Relaxed crystal structures

Sr2ZnUO6 (P21/c), relaxed in r2SCAN:
{"group": "P2_1/c", "cell": {"a": 5.797, "b": 5.835, "c": 10.01, "beta": 125.14}, "sites": [["Sr", "4e", 0.2407, 0.0356, 0.7484], ["Zn", "2a", 0, 0, 0], ["U", "2d", 0.5, 0, 0.5], ["O", "4e", 0.1769, 0.2097, 0.4618], ["O", "4e", 0.2496, 0.7161, 0.459], ["O", "4e", 0.3279, 0.0189, 0.252]]}

Sr2MgUO6 (P21/c), relaxed in r2SCAN:
{"group": "P2_1/c", "cell": {"a": 5.79, "b": 5.821, "c": 10.01, "beta": 125.15}, "sites": [["Sr", "4e", 0.2414, 0.0328, 0.7487], ["Mg", "2a", 0, 0, 0], ["U", "2d", 0.5, 0, 0.5], ["O", "4e", 0.1782, 0.2123, 0.4622], ["O", "4e", 0.2471, 0.7168, 0.4595], ["O", "4e", 0.3264, 0.0183, 0.2518]]}

Sr2ZnUO6 (P21/c), relaxed in PBEsol:
{"group": "P2_1/c", "cell": {"a": 5.764, "b": 5.82, "c": 9.949, "beta": 125.1}, "sites": [["Sr", "4e", 0.2393, 0.0388, 0.7483], ["Zn", "2a", 0, 0, 0], ["U", "2d", 0.5, 0, 0.5], ["O", "4e", 0.1739, 0.208, 0.4604], ["O", "4e", 0.2489, 0.7151, 0.4568], ["O", "4e", 0.3312, 0.0214, 0.2519]]}

Zn2ScSbO6 (R3), relaxed in r2SCAN:
{"group": "R3", "cell": {"a": 5.23, "c": 14.038}, "sites": [["Zn", "3a", 0, 0, 0], ["Zn", "3a", 0, 0, 0.4947], ["Sc", "3a", 0, 0, 0.2173], ["Sb", "3a", 0, 0, 0.7124], ["O", "9b", 0.0327, 0.3396, 0.7845], ["O", "9b", 0.0414, 0.6777, 0.2891]]}

Zn2InSbO6 (R3), relaxed in r2SCAN:
{"group": "R3", "cell": {"a": 5.318, "c": 13.941}, "sites": [["Zn", "3a", 0, 0, 0.1326], ["Zn", "3a", 0, 0, 0.8613], ["Sb", "3a", 0, 0, 0.3474], ["In", "3a", 0, 0, 0.642], ["O", "9b", 0.7179, 0.7032, 0.253], ["O", "9b", 0.6603, 0.9685, 0.4165]]}
